Relaxed surfaces of Ta2O5 (C2/c)

Miller indices refer to the conventional cell with roughly a = 12.8 Å, b = 4.9 Å, c = 5.5 Å, beta = 104.3°. A slab's termination, or an adsorbate's site, needn't be the most stable one. Unless it was free, the lattice is the bulk crystal's, which may come from another functional.

A (100) slab with H2O added as an adsorbate (H2O41Ta16), relaxed in r2SCAN with the first 40 atoms held:
59
Lattice="4.8668 5.5341 0 -4.8668 5.5341 0 0 0 26.2269" pbc="T T F"
O -2.33 3.962 6.16
O 2.537 3.962 6.16
O -2.537 6.729 6.16
O 2.33 6.729 6.16
O -0.094 1.379 6.977
Ta 1.346 2.675 6.953
O 0.094 4.146 6.977
Ta -1.346 5.442 6.953
Ta 3.521 5.442 6.953
O -0.094 6.913 6.977
Ta 1.346 8.209 6.953
O 0.094 9.681 6.977
O 1.919 2.604 8.753
O -1.919 5.371 8.753
O 2.948 5.371 8.753
O 1.919 8.138 8.753
O 0.266 0.762 10.116
O -0.266 3.529 10.116
O 0.266 6.296 10.116
O -0.266 9.063 10.116
Ta 1.229 2.281 10.499
Ta -1.229 5.048 10.499
Ta 3.638 5.048 10.499
Ta 1.229 7.815 10.499
O -2.774 4.081 11.303
O 2.092 4.081 11.303
O -2.092 6.848 11.303
O 2.774 6.848 11.303
O 0.341 2.393 12.423
O -0.341 5.16 12.423
O 4.526 5.16 12.423
O 0.341 7.927 12.423
Ta -1.205 1.427 13.228
Ta -3.662 4.194 13.228
Ta 1.205 4.194 13.228
Ta -1.205 6.961 13.228
O -2.168 2.946 13.611
O -2.699 5.713 13.611
O 2.168 5.713 13.611
O -2.168 8.48 13.611
O 0.465 3.842 14.948
O -0.523 1.11 14.965
O -0.545 6.634 15.003
O 0.513 9.442 14.982
O 2.587 4.99 16.481
O 2.323 7.864 16.541
Ta 1.12 3.768 16.708
Ta -1.048 6.555 16.815
Ta 3.727 6.558 16.792
O -2.486 7.82 16.822
Ta 1.11 9.345 16.765
O -2.245 5.047 16.892
O -0.113 2.526 17.5
O 0.289 5.312 17.605
O -0.023 8.023 17.61
O 0.105 10.804 17.559
H 1.696 6.165 18.507
O 2.611 6.426 18.778
H 2.964 5.69 19.292

A (100) slab with NH3 added as an adsorbate (H3NO40Ta16), relaxed in r2SCAN with the first 40 atoms held:
60
Lattice="4.8668 5.5341 0 -4.8668 5.5341 0 0 0 26.2269" pbc="T T F"
O -2.33 3.962 6.16
O 2.537 3.962 6.16
O -2.537 6.729 6.16
O 2.33 6.729 6.16
O -0.094 1.379 6.977
Ta 1.346 2.675 6.953
O 0.094 4.146 6.977
Ta -1.346 5.442 6.953
Ta 3.521 5.442 6.953
O -0.094 6.913 6.977
Ta 1.346 8.209 6.953
O 0.094 9.681 6.977
O 1.919 2.604 8.753
O -1.919 5.371 8.753
O 2.948 5.371 8.753
O 1.919 8.138 8.753
O 0.266 0.762 10.116
O -0.266 3.529 10.116
O 0.266 6.296 10.116
O -0.266 9.063 10.116
Ta 1.229 2.281 10.499
Ta -1.229 5.048 10.499
Ta 3.638 5.048 10.499
Ta 1.229 7.815 10.499
O -2.774 4.081 11.303
O 2.092 4.081 11.303
O -2.092 6.848 11.303
O 2.774 6.848 11.303
O 0.341 2.393 12.423
O -0.341 5.16 12.423
O 4.526 5.16 12.423
O 0.341 7.927 12.423
Ta -1.205 1.427 13.228
Ta -3.662 4.194 13.228
Ta 1.205 4.194 13.228
Ta -1.205 6.961 13.228
O -2.168 2.946 13.611
O -2.699 5.713 13.611
O 2.168 5.713 13.611
O -2.168 8.48 13.611
O -0.531 1.116 14.967
O 0.488 3.853 14.964
O -0.525 6.645 14.994
O 0.489 9.429 14.969
O 2.575 5.041 16.585
O 2.374 7.912 16.569
Ta 1.11 3.789 16.736
Ta 1.122 9.349 16.736
O -2.265 5.09 16.829
Ta -1.046 6.574 16.799
Ta 3.757 6.558 16.828
O -2.466 7.865 16.827
O -0.08 2.537 17.559
O 0.224 5.304 17.601
O 0.006 8.032 17.61
O 0.144 10.812 17.563
H 1.749 6.367 18.721
N 2.745 6.509 18.9
H 2.874 7.373 19.413
H 3.094 5.745 19.467
